Relaxed structures: P63mc CdSe(11-20) on Fm-3m Li3Sb(100)

2 cells of CdSe(11-20) on 5 of Li3Sb(100), with [1-10-1] along [01-3]; the film is strained by +3.5% and −2.7% in the plane and −0.1% along its normal. The learned potential PET-MAD placed the film on the substrate, for up to three pairs of terminations. DFT then relaxed up to 6 Å on each side of the interface, with the rest of the substrate held and the rest of the film rigid, and the same atoms of each slab alone.

The interface (44 Cd, 105 Li, 35 Sb and 44 Se atoms), relaxed in r2SCAN+rVV10:
228
Lattice="4.6144 9.2287 0 -9.2287 4.6144 0 0 0 60.48" pbc="T T F"
Li 0.005 2.277 7.572
Li -4.61 6.891 7.572
Li 0.005 6.891 7.572
Li -4.61 11.506 7.572
Li 0.005 11.506 7.572
Sb -2.305 2.324 8.953
Sb -6.919 6.938 8.953
Sb -2.305 6.938 8.953
Sb 2.309 6.938 8.953
Sb -2.305 11.552 8.953
Li -4.61 4.6 9.26
Li 0.004 4.6 9.26
Li -4.61 9.214 9.26
Li 0.004 9.214 9.26
Li -4.61 13.829 9.26
Li 0.002 2.304 10.647
Li -6.918 4.622 10.608
Li -2.304 4.622 10.608
Li 2.311 4.622 10.608
Li -4.612 6.919 10.647
Li 0.002 6.919 10.647
Li -2.304 9.237 10.608
Li 2.311 9.237 10.608
Li -4.612 11.533 10.647
Li 0.002 11.533 10.647
Li -2.305 2.307 12.228
Li -6.92 6.921 12.228
Li -2.305 6.921 12.228
Li 2.309 6.921 12.228
Li -2.305 11.536 12.228
Sb -0.002 0 12.252
Sb -4.617 4.614 12.252
Sb -0.002 4.614 12.252
Sb -4.617 9.229 12.252
Sb -0.002 9.229 12.252
Li -4.614 2.307 13.837
Li 0 2.307 13.837
Li -6.921 4.614 13.837
Li -2.307 4.614 13.837
Li 2.307 4.614 13.837
Li -4.614 6.921 13.837
Li 0 6.922 13.837
Li -2.307 9.229 13.837
Li 2.307 9.229 13.837
Li -4.614 11.536 13.837
Li 0 0 15.469
Sb -2.307 2.307 15.469
Li -4.614 4.614 15.469
Li 0 4.614 15.469
Sb -6.921 6.921 15.469
Sb -2.307 6.922 15.469
Sb 2.307 6.922 15.469
Li -4.614 9.229 15.469
Li 0 9.229 15.469
Sb -2.307 11.536 15.469
Li -4.614 2.307 17.1
Li 0 2.307 17.1
Li -6.921 4.614 17.1
Li -2.307 4.614 17.1
Li 2.307 4.614 17.1
Li -4.614 6.921 17.1
Li 0 6.922 17.1
Li -2.307 9.229 17.1
Li 2.307 9.229 17.1
Li -4.614 11.536 17.1
Sb 0 0 18.731
Li -2.307 2.307 18.731
Sb -4.614 4.614 18.731
Sb 0 4.614 18.731
Li -6.921 6.921 18.731
Li -2.307 6.922 18.731
Li 2.307 6.922 18.731
Sb -4.614 9.229 18.731
Sb 0 9.229 18.731
Li -2.307 11.536 18.731
Li -4.614 2.307 20.363
Li 0 2.307 20.363
Li -6.921 4.614 20.363
Li -2.307 4.614 20.363
Li 2.307 4.614 20.363
Li -4.614 6.921 20.363
Li 0 6.922 20.363
Li -2.307 9.229 20.363
Li 2.307 9.229 20.363
Li -4.614 11.536 20.363
Li 0 0 21.994
Sb -2.307 2.307 21.994
Li -4.614 4.614 21.994
Li 0 4.614 21.994
Sb -6.921 6.921 21.994
Sb -2.307 6.922 21.994
Sb 2.307 6.922 21.994
Li -4.614 9.229 21.994
Li 0 9.229 21.994
Sb -2.307 11.536 21.994
Li -4.614 2.307 23.626
Li 0 2.307 23.626
Li -6.921 4.614 23.626
Li -2.307 4.614 23.626
Li 2.307 4.614 23.626
Li -4.614 6.921 23.626
Li 0 6.922 23.626
Li -2.307 9.229 23.626
Li 2.307 9.229 23.626
Li -4.614 11.536 23.626
Li -2.29 11.518 25.118
Sb 0.006 4.631 25.226
Li -6.98 6.878 25.207
Li -2.259 6.955 25.192
Sb -4.517 9.228 25.248
Sb -0.015 9.246 25.214
Li -2.457 2.205 25.28
Sb -4.676 4.592 25.254
Li 2.387 7.004 25.262
Sb 4.607 9.226 25.257
Li -2.398 4.547 26.799
Li -6.767 9.257 26.764
Li -0.151 2.255 26.867
Li -4.617 6.912 26.903
Li 0.104 7.086 26.904
Li -4.514 11.565 26.891
Li -6.93 4.596 26.967
Li -2.209 9.209 27.05
Li 2.242 9.231 27.026
Li -0.105 11.417 27.006
Li 0.139 4.694 28.036
Sb -7.067 7.096 28.402
Sb -2.508 2.399 28.538
Sb -2.189 6.686 28.464
Sb 2.526 6.791 28.514
Li -4.659 4.298 28.768
Li -9.031 4.637 28.777
Li -4.511 9.526 28.786
Sb -2.384 11.578 28.758
Li -4.585 6.836 29.774
Li 0.222 6.84 29.751
Li -0.25 2.686 29.864
Cd 2.058 9.202 30.031
Li -1.888 9.149 30.088
Li -4.595 2.401 30.819
Li -5.523 10.735 31.065
Cd -6.861 7.202 31.211
Cd -3.099 12.811 31.234
Se -5.358 4.945 31.283
Cd -2.194 6.525 31.332
Se -4.05 8.661 31.358
Se -0.332 0.96 31.495
Se 0.183 8.066 31.763
Se 1.739 3.981 33.339
Se -0.614 10.962 33.331
Se -4.775 11.822 33.337
Cd -0.655 2.785 33.439
Se -2.245 4.932 33.417
Cd 1.765 6.685 33.37
Cd -3.009 9.852 33.542
Cd -4.813 4.287 33.778
Cd 0.642 10.029 35.426
Cd -6.169 7.737 35.49
Cd -4.301 13.331 35.477
Se -1.386 1.511 35.597
Se -6.417 5.104 35.643
Cd -1.808 6.415 35.557
Se 0.636 7.387 35.622
Se -3.592 8.375 35.612
Cd -0.771 3.004 37.701
Se 1.775 3.836 37.704
Cd -5.005 4.169 37.704
Se -2.469 5.032 37.702
Cd 1.917 6.476 37.704
Cd -3.078 9.926 37.701
Se -0.532 10.758 37.704
Se -4.776 11.953 37.702
Se -1.315 1.571 39.864
Se -6.3 4.99 39.866
Cd -1.925 6.465 39.864
Se 0.622 7.297 39.866
Cd -6.159 7.63 39.866
Se -3.622 8.492 39.864
Cd 0.763 9.937 39.866
Cd -4.232 13.387 39.864
Cd -0.771 3.004 42.026
Se 1.775 3.836 42.028
Cd -5.005 4.169 42.029
Se -2.469 5.032 42.026
Cd 1.917 6.476 42.029
Cd -3.078 9.926 42.026
Se -0.532 10.758 42.028
Se -4.776 11.953 42.026
Se -1.315 1.571 44.188
Se -6.3 4.99 44.19
Cd -1.925 6.465 44.188
Se 0.622 7.297 44.19
Cd -6.159 7.63 44.191
Se -3.622 8.492 44.188
Cd 0.763 9.937 44.191
Cd -4.232 13.387 44.188
Cd -0.771 3.004 46.35
Cd -3.078 9.926 46.35
Se 1.775 3.836 46.352
Cd -5.005 4.169 46.353
Se -2.469 5.032 46.35
Cd 1.917 6.476 46.353
Se -0.532 10.758 46.352
Se -4.776 11.953 46.35
Se -1.293 1.597 48.531
Se -6.268 4.985 48.531
Cd -1.899 6.489 48.467
Se 0.654 7.292 48.531
Cd -6.123 7.63 48.472
Se -3.601 8.519 48.531
Cd 0.798 9.938 48.472
Cd -4.206 13.411 48.467
Cd -0.766 3.025 50.736
Se 1.825 3.818 50.654
Cd -4.987 4.162 50.736
Se -2.441 5.08 50.65
Cd 1.934 6.469 50.736
Cd -3.073 9.947 50.736
Se -0.483 10.74 50.654
Se -4.748 12.001 50.65
Cd -8.595 4.691 52.281
Cd -1.673 6.998 52.281
Cd -5.639 7.358 52.287
Cd 1.282 9.665 52.287
Se -1.22 1.727 52.971
Se -6.131 4.924 52.971
Se 0.79 7.231 52.971
Se -3.527 8.648 52.971

The strained slab of P63mc CdSe(11-20) alone (44 Cd and 44 Se atoms), relaxed in r2SCAN+rVV10:
88
Lattice="4.6144 9.2287 0 -9.2287 4.6144 0 0 0 35.84" pbc="T T F"
Se -1.245 1.723 6.976
Se -6.157 4.917 6.98
Se 0.765 7.225 6.981
Se -3.553 8.644 6.977
Cd -8.623 4.683 7.66
Cd -1.7 6.99 7.661
Cd -5.665 7.353 7.666
Cd 1.258 9.66 7.666
Cd -0.786 3.023 9.212
Cd -5.009 4.153 9.212
Cd 1.913 6.46 9.213
Cd -3.094 9.945 9.212
Se 1.801 3.812 9.302
Se -2.466 5.072 9.295
Se -0.507 10.734 9.301
Se -4.773 11.995 9.295
Se -1.317 1.588 11.413
Se -6.293 4.975 11.417
Se 0.628 7.283 11.418
Se -3.624 8.509 11.413
Cd -1.921 6.481 11.478
Cd -6.142 7.62 11.48
Cd 0.779 9.927 11.48
Cd -4.228 13.402 11.478
Cd -0.798 2.995 13.594
Se 1.748 3.827 13.596
Cd -5.032 4.159 13.597
Se -2.496 5.022 13.594
Cd 1.89 6.466 13.597
Cd -3.106 9.916 13.594
Se -0.559 10.748 13.596
Se -4.803 11.944 13.594
Se -1.342 1.561 15.756
Se -6.327 4.98 15.758
Cd -1.952 6.455 15.756
Se 0.594 7.288 15.758
Cd -6.186 7.62 15.759
Se -3.649 8.483 15.756
Cd 0.736 9.927 15.759
Cd -4.259 13.377 15.756
Cd -0.798 2.995 17.918
Se 1.748 3.827 17.92
Cd -5.032 4.159 17.921
Se -2.496 5.022 17.918
Cd 1.89 6.466 17.921
Cd -3.106 9.916 17.918
Se -0.559 10.748 17.92
Se -4.803 11.944 17.918
Se -1.342 1.561 20.08
Se -6.327 4.98 20.082
Cd -1.952 6.455 20.08
Se 0.594 7.288 20.082
Cd -6.186 7.62 20.083
Se -3.649 8.483 20.08
Cd 0.736 9.927 20.083
Cd -4.259 13.377 20.08
Cd -0.798 2.995 22.242
Se 1.748 3.827 22.245
Cd -5.032 4.159 22.245
Se -2.496 5.022 22.242
Cd 1.89 6.466 22.245
Cd -3.106 9.916 22.242
Se -0.559 10.748 22.245
Se -4.803 11.944 22.242
Se -1.321 1.588 24.423
Se -6.295 4.975 24.424
Cd -1.926 6.48 24.359
Se 0.627 7.282 24.424
Cd -6.151 7.621 24.364
Se -3.628 8.509 24.423
Cd 0.771 9.928 24.364
Cd -4.233 13.401 24.359
Se 1.797 3.809 26.546
Se -2.468 5.07 26.543
Se -0.51 10.73 26.546
Se -4.775 11.991 26.543
Cd -0.793 3.016 26.628
Cd -5.015 4.152 26.628
Cd 1.907 6.46 26.628
Cd -3.1 9.937 26.628
Cd -8.622 4.682 28.173
Cd -1.7 6.989 28.173
Cd -5.666 7.348 28.179
Cd 1.255 9.655 28.179
Se -1.247 1.717 28.864
Se -6.158 4.914 28.863
Se 0.763 7.221 28.863
Se -3.554 8.639 28.864
